Relaxed structures from a DFT study of 2,3-dimethyl-1,3-butadiene adsorbed on α-cristobalite SiO2(101) with 4.9 single silanols per nm²

They can include metastable forms and reference structures, such as a clean host or a free molecule. Learned potentials proposed many of the starting structures, and made any amorphous part.

A slab (C6H26O64Si32), relaxed in r2SCAN+rVV10 with the first 40 atoms held:
128
Lattice="12.8567 0 0 -2.0524 12.6918 0 0 0 29" pbc="T T F"
H 7.08 2.814 5
H 3.353 5.987 5
H -0.375 9.16 5
H 8.755 12.333 5
H 1.73 0.184 5.474
H 10.859 3.357 5.474
H 7.132 6.53 5.474
H 3.405 9.703 5.474
O 5.86 1.102 6.332
O 2.133 4.275 6.332
O 11.262 7.448 6.332
O 7.535 10.621 6.332
Si 6.589 2.542 6.355
Si 2.862 5.715 6.355
Si -0.866 8.888 6.355
Si 8.264 12.061 6.355
Si 2.254 0.294 6.843
O 9.267 0.518 6.773
Si 11.383 3.467 6.843
O 5.539 3.691 6.773
Si 7.656 6.64 6.843
O 1.812 6.864 6.773
Si 3.929 9.813 6.843
O 10.941 10.037 6.773
O 0 2.816 6.898
O 9.129 5.989 6.898
O 5.402 9.162 6.898
O 1.675 12.335 6.898
Si 5.232 0.017 7.345
O 2.383 1.84 7.29
Si 1.505 3.19 7.345
O 11.512 5.013 7.29
Si 10.634 6.363 7.345
O 7.785 8.186 7.29
Si 6.907 9.536 7.345
O 4.058 11.358 7.29
O 7.806 2.577 7.414
O 4.078 5.75 7.414
O 0.351 8.923 7.414
O 9.48 12.096 7.414
Si 9.105 1.719 7.855
O 10.408 2.672 7.864
Si 5.377 4.895 7.856
O 6.683 5.844 7.864
Si 1.646 8.064 7.85
O 2.953 9.014 7.866
Si 10.781 11.239 7.853
O -0.774 12.195 7.862
O 5.261 0.648 8.828
O 1.542 3.829 8.823
O 10.651 6.993 8.829
O 6.948 10.155 8.832
O 1.399 7.494 9.34
O 8.905 1.159 9.359
O 5.171 4.358 9.368
O 10.603 10.679 9.357
O 0.072 2.14 10.199
O 9.206 5.315 10.245
O 5.485 8.475 10.224
O 1.781 11.633 10.23
Si 4.599 0.37 10.267
Si 0.859 3.555 10.252
Si 9.988 6.737 10.273
Si 6.286 9.886 10.276
O 3.565 1.563 10.608
O -0.169 4.751 10.587
O 8.973 7.939 10.622
O 5.264 11.098 10.595
Si 9.371 1.347 10.9
Si 5.63 4.533 10.912
Si 1.907 7.66 10.867
Si 11.069 10.883 10.896
O 3.381 7.028 11.009
O 10.853 0.754 11.127
O 7.108 3.932 11.134
O -0.314 10.276 11.146
O 9.468 2.908 11.312
O 2.038 9.214 11.29
O -1.676 12.447 11.292
O 5.757 0.386 11.397
Si 12.398 1.132 11.36
O 2.01 3.553 11.389
Si 8.653 4.299 11.387
O 5.722 6.081 11.38
O 11.154 6.736 11.394
Si 4.894 7.472 11.355
O 7.433 9.892 11.412
Si 1.24 10.615 11.379
Si 3.331 2.691 11.746
Si -0.389 5.864 11.744
Si 5.026 12.209 11.748
O 8.336 0.532 11.84
O 4.597 3.694 11.836
O 0.881 6.861 11.833
Si 8.777 9.061 11.784
O 10.013 10.103 11.829
O 5.038 8.315 12.735
O -0.246 1.874 12.803
O 8.831 5.01 12.845
O 1.486 11.318 12.834
H 0.645 1.81 13.172
O 3 1.966 13.168
H -0.504 4.168 13.194
H 9.73 5.042 13.196
O -0.695 5.114 13.159
H 8.468 7.412 13.245
O 8.645 8.358 13.234
H 5.009 10.544 13.222
H 2.4 11.29 13.152
O 4.691 11.455 13.153
H 3.308 1.058 13.277
H 5.063 7.87 13.601
H 5.588 4.923 14.126
H 1.741 5.047 14.184
H 2.696 8.344 14.307
H 3.4 4.269 14.419
C 2.78 5.153 14.47
H 1.337 7.265 14.633
C 3.25 6.339 14.883
C 2.342 7.534 14.952
C 5.582 5.317 15.146
C 4.662 6.497 15.274
H 6.601 5.587 15.416
C 5.136 7.674 15.725
H 5.259 4.5 15.796
H 4.5 8.541 15.848
H 6.177 7.786 16.001
H 2.286 7.933 15.968

A slab (C6H26O64Si32), relaxed in r2SCAN+rVV10 with the first 40 atoms held:
128
Lattice="12.8567 0 0 -2.0524 12.6918 0 0 0 29" pbc="T T F"
H 7.08 2.814 5
H 3.353 5.987 5
H -0.375 9.16 5
H 8.755 12.333 5
H 1.73 0.184 5.474
H 10.859 3.357 5.474
H 7.132 6.53 5.474
H 3.405 9.703 5.474
O 5.86 1.102 6.332
O 2.133 4.275 6.332
O 11.262 7.448 6.332
O 7.535 10.621 6.332
Si 6.589 2.542 6.355
Si 2.862 5.715 6.355
Si -0.866 8.888 6.355
Si 8.264 12.061 6.355
Si 2.254 0.294 6.843
O 9.267 0.518 6.773
Si 11.383 3.467 6.843
O 5.539 3.691 6.773
Si 7.656 6.64 6.843
O 1.812 6.864 6.773
Si 3.929 9.813 6.843
O 10.941 10.037 6.773
O 0 2.816 6.898
O 9.129 5.989 6.898
O 5.402 9.162 6.898
O 1.675 12.335 6.898
Si 5.232 0.017 7.345
O 2.383 1.84 7.29
Si 1.505 3.19 7.345
O 11.512 5.013 7.29
Si 10.634 6.363 7.345
O 7.785 8.186 7.29
Si 6.907 9.536 7.345
O 4.058 11.358 7.29
O 7.806 2.577 7.414
O 4.078 5.75 7.414
O 0.351 8.923 7.414
O 9.48 12.096 7.414
Si 1.645 8.064 7.849
Si 9.105 1.718 7.855
O 10.408 2.673 7.864
Si 5.378 4.894 7.855
O 6.681 5.847 7.864
O 2.954 9.014 7.866
Si 10.782 11.239 7.852
O -0.774 12.195 7.862
O 5.259 0.652 8.827
O 1.537 3.829 8.824
O 10.645 6.994 8.829
O 6.944 10.152 8.835
O 1.396 7.491 9.338
O 8.908 1.152 9.356
O 5.186 4.347 9.363
O 10.607 10.675 9.354
O 0.054 2.155 10.201
O 1.788 11.63 10.225
Si 4.597 0.371 10.265
Si 0.85 3.564 10.252
O 9.196 5.333 10.263
Si 9.984 6.751 10.277
O 5.488 8.487 10.253
Si 6.288 9.897 10.283
O 3.55 1.553 10.608
O -0.166 4.768 10.592
O 8.975 7.961 10.623
O 5.269 11.113 10.598
Si 9.376 1.351 10.896
Si 5.638 4.534 10.909
Si 1.903 7.66 10.863
Si 11.077 10.891 10.89
O 3.372 7.013 11.01
O 10.853 0.748 11.131
O -0.309 10.279 11.144
O 7.112 3.93 11.152
O 9.479 2.914 11.29
O 2.044 9.214 11.281
O -1.664 12.458 11.27
O 5.753 0.397 11.395
Si 12.397 1.134 11.359
O 2 3.551 11.391
Si 8.658 4.3 11.398
O 5.723 6.086 11.352
O 11.155 6.755 11.393
Si 4.884 7.469 11.359
O 7.432 9.903 11.422
Si 1.247 10.614 11.376
Si 3.325 2.691 11.738
Si 5.026 12.226 11.749
O 8.334 0.55 11.841
O 4.585 3.697 11.811
Si -0.394 5.879 11.75
O 0.883 6.87 11.841
Si 8.785 9.081 11.788
O 10.018 10.125 11.83
O -0.241 1.858 12.807
O 4.999 8.279 12.762
O 1.495 11.313 12.83
O 8.851 4.983 12.866
H 2.408 11.285 13.149
H 0.652 1.793 13.172
O 3.01 1.988 13.176
H -0.458 4.211 13.241
O -0.718 5.137 13.163
H 9.761 5.057 13.183
O 8.681 8.391 13.245
O 4.687 11.479 13.156
H 3.334 1.089 13.303
H 8.376 7.479 13.286
H 5.031 10.581 13.25
H 3.209 5.239 13.463
H 4.611 7.887 13.566
H 4.966 3.877 14.395
C 2.998 5.48 14.508
H 2.036 5.989 14.552
C 5.733 4.556 14.741
H 6.749 4.182 14.756
H 2.914 4.531 15.042
H 6.618 7.632 15.021
C 5.461 5.809 15.129
C 4.086 6.337 15.09
H 7.523 6.207 15.548
C 3.799 7.576 15.533
H 2.785 7.955 15.497
C 6.561 6.713 15.611
H 4.551 8.222 15.968
H 6.403 7.012 16.65

A slab (C6H26O64Si32), relaxed in r2SCAN+rVV10 with the first 40 atoms held:
128
Lattice="12.8567 0 0 -2.0524 12.6918 0 0 0 29" pbc="T T F"
H 7.08 2.814 5
H 3.353 5.987 5
H -0.375 9.16 5
H 8.755 12.333 5
H 1.73 0.184 5.474
H 10.859 3.357 5.474
H 7.132 6.53 5.474
H 3.405 9.703 5.474
O 5.86 1.102 6.332
O 2.133 4.275 6.332
O 11.262 7.448 6.332
O 7.535 10.621 6.332
Si 6.589 2.542 6.355
Si 2.862 5.715 6.355
Si -0.866 8.888 6.355
Si 8.264 12.061 6.355
Si 2.254 0.294 6.843
O 9.267 0.518 6.773
Si 11.383 3.467 6.843
O 5.539 3.691 6.773
Si 7.656 6.64 6.843
O 1.812 6.864 6.773
Si 3.929 9.813 6.843
O 10.941 10.037 6.773
O 0 2.816 6.898
O 9.129 5.989 6.898
O 5.402 9.162 6.898
O 1.675 12.335 6.898
Si 5.232 0.017 7.345
O 2.383 1.84 7.29
Si 1.505 3.19 7.345
O 11.512 5.013 7.29
Si 10.634 6.363 7.345
O 7.785 8.186 7.29
Si 6.907 9.536 7.345
O 4.058 11.358 7.29
O 7.806 2.577 7.414
O 4.078 5.75 7.414
O 0.351 8.923 7.414
O 9.48 12.096 7.414
Si 9.101 1.718 7.85
O 10.408 2.668 7.866
Si 5.379 4.893 7.853
O 6.681 5.849 7.862
Si 1.65 8.065 7.855
O 2.954 9.018 7.864
Si 10.779 11.241 7.856
O -0.772 12.19 7.864
O 5.248 0.647 8.829
O 1.545 3.809 8.832
O 10.662 6.995 8.828
O 6.944 10.175 8.823
O 8.854 1.148 9.34
O 5.202 4.333 9.357
O 1.45 7.505 9.359
O 10.573 10.704 9.368
O 0.079 2.132 10.227
O 9.234 5.289 10.231
O 5.472 8.488 10.198
O 1.747 11.665 10.246
Si 4.584 0.394 10.273
Si 0.883 3.542 10.276
Si 10 6.718 10.267
Si 6.26 9.903 10.251
O 3.57 1.598 10.62
O -0.138 4.755 10.594
O 8.966 7.911 10.608
O 5.232 11.1 10.584
Si 9.36 1.315 10.867
Si 5.666 4.539 10.896
Si 1.916 7.695 10.9
Si 11.031 10.88 10.912
O 10.833 0.682 11.012
O 7.14 3.932 11.149
O 3.398 7.101 11.128
O -0.349 10.278 11.136
O 9.491 2.869 11.289
O 5.779 6.104 11.29
O 2.014 9.256 11.309
O 5.75 0.392 11.394
Si 12.347 1.127 11.357
O 2.029 3.547 11.413
Si 8.694 4.271 11.38
O 11.158 6.735 11.397
Si 4.943 7.48 11.36
O 7.409 9.9 11.389
Si 1.197 10.646 11.387
O -1.733 12.429 11.378
Si -0.376 5.866 11.748
Si 8.731 9.04 11.746
Si 5.01 12.211 11.742
O 8.333 0.517 11.833
Si 3.374 2.718 11.783
O 4.609 3.761 11.829
O 0.881 6.881 11.84
O 9.996 10.043 11.836
O 12.492 1.968 12.737
O 8.942 4.972 12.835
O 5.156 8.221 12.802
O 1.374 11.355 12.847
H 3.06 1.07 13.246
O 3.246 2.015 13.234
H -0.391 4.203 13.224
H 9.856 4.946 13.152
O -0.713 5.112 13.152
H 6.048 8.158 13.171
O 8.4 8.315 13.169
H 4.896 10.513 13.191
H 2.274 11.39 13.196
O 4.704 11.459 13.156
H 8.711 7.408 13.28
H 12.503 1.525 13.604
H 10.969 11.283 14.13
H 7.121 11.403 14.182
H 10.128 2.009 14.309
H 8.78 10.626 14.419
C 8.159 11.51 14.47
H 8.768 0.93 14.628
C 10.68 0.003 14.884
C 9.772 1.198 14.952
C 10.96 11.674 15.15
C 12.091 0.162 15.278
H -0.879 11.945 15.423
C 12.563 1.339 15.731
H 10.636 10.857 15.797
H 11.926 2.206 15.853
H 0.746 1.451 16.01
H 9.713 1.596 15.968

A slab (C6H26O64Si32), relaxed in r2SCAN+rVV10 with the first 40 atoms held:
128
Lattice="12.8567 0 0 -2.0524 12.6918 0 0 0 29" pbc="T T F"
H 7.08 2.814 5
H 3.353 5.987 5
H -0.375 9.16 5
H 8.755 12.333 5
H 1.73 0.184 5.474
H 10.859 3.357 5.474
H 7.132 6.53 5.474
H 3.405 9.703 5.474
O 5.86 1.102 6.332
O 2.133 4.275 6.332
O 11.262 7.448 6.332
O 7.535 10.621 6.332
Si 6.589 2.542 6.355
Si 2.862 5.715 6.355
Si -0.866 8.888 6.355
Si 8.264 12.061 6.355
Si 2.254 0.294 6.843
O 9.267 0.518 6.773
Si 11.383 3.467 6.843
O 5.539 3.691 6.773
Si 7.656 6.64 6.843
O 1.812 6.864 6.773
Si 3.929 9.813 6.843
O 10.941 10.037 6.773
O 0 2.816 6.898
O 9.129 5.989 6.898
O 5.402 9.162 6.898
O 1.675 12.335 6.898
Si 5.232 0.017 7.345
O 2.383 1.84 7.29
Si 1.505 3.19 7.345
O 11.512 5.013 7.29
Si 10.634 6.363 7.345
O 7.785 8.186 7.29
Si 6.907 9.536 7.345
O 4.058 11.358 7.29
O 7.806 2.577 7.414
O 4.078 5.75 7.414
O 0.351 8.923 7.414
O 9.48 12.096 7.414
Si 1.647 8.065 7.846
Si 9.106 1.719 7.855
O 10.408 2.674 7.864
Si 5.376 4.894 7.855
O 6.681 5.845 7.864
O 2.953 9.016 7.865
Si 10.782 11.239 7.853
O -0.774 12.196 7.862
O 5.252 0.645 8.831
O 1.54 3.835 8.82
O 10.644 6.995 8.829
O 6.944 10.15 8.835
O 1.41 7.483 9.331
O 8.915 1.153 9.357
O 5.169 4.346 9.363
O 10.611 10.675 9.356
O 0.072 2.15 10.198
Si 0.851 3.568 10.247
O 9.177 5.341 10.249
Si 4.595 0.387 10.278
Si 9.974 6.753 10.274
O 5.464 8.505 10.259
Si 6.282 9.906 10.282
O 1.766 11.658 10.26
O 3.571 1.591 10.619
O -0.185 4.759 10.577
O 8.972 7.969 10.62
O 5.275 11.133 10.588
Si 9.383 1.362 10.895
Si 5.633 4.537 10.904
Si 1.908 7.662 10.857
Si 11.077 10.891 10.893
O 3.375 7.015 11.03
O 10.861 0.763 11.137
O 7.103 3.918 11.127
O -0.314 10.272 11.158
O 9.482 2.927 11.282
O 5.738 6.091 11.34
O 2.048 9.22 11.258
O -1.661 12.458 11.272
O 5.756 0.406 11.404
Si 12.408 1.138 11.36
O 2.001 3.581 11.386
Si 8.644 4.304 11.382
O 11.138 6.74 11.397
Si 4.89 7.47 11.365
O 7.424 9.905 11.424
Si 1.242 10.612 11.392
Si -0.401 5.872 11.734
Si 5.034 12.238 11.747
O 8.34 0.564 11.841
Si 3.324 2.724 11.75
O 4.586 3.73 11.842
O 0.87 6.869 11.81
Si 8.78 9.087 11.787
O 10.01 10.132 11.831
O -0.222 1.869 12.805
O 8.807 4.992 12.85
O 5.035 8.253 12.78
O 1.49 11.273 12.863
H 0.678 1.815 13.156
O 2.97 2.018 13.176
H -0.457 4.198 13.216
O -0.682 5.135 13.159
H 9.706 5.066 13.196
O 8.686 8.397 13.245
H 5.078 10.588 13.239
H 2.4 11.22 13.188
O 4.713 11.479 13.153
H 8.336 7.503 13.292
H 3.356 1.152 13.35
H 2.448 5.68 13.542
H 4.802 7.776 13.598
H 3.609 4.786 14.539
H 0.716 6.945 14.521
C 2.828 5.544 14.558
C 1.147 7.877 14.86
H 0.483 8.731 14.916
C 3.349 6.837 15.12
H 3.82 9.645 15.072
H 1.996 5.167 15.157
C 2.437 7.99 15.201
H 5.292 6.069 15.46
C 4.632 6.926 15.521
C 2.982 9.303 15.685
H 2.207 10.069 15.658
H 5.042 7.831 15.951
H 3.351 9.228 16.711
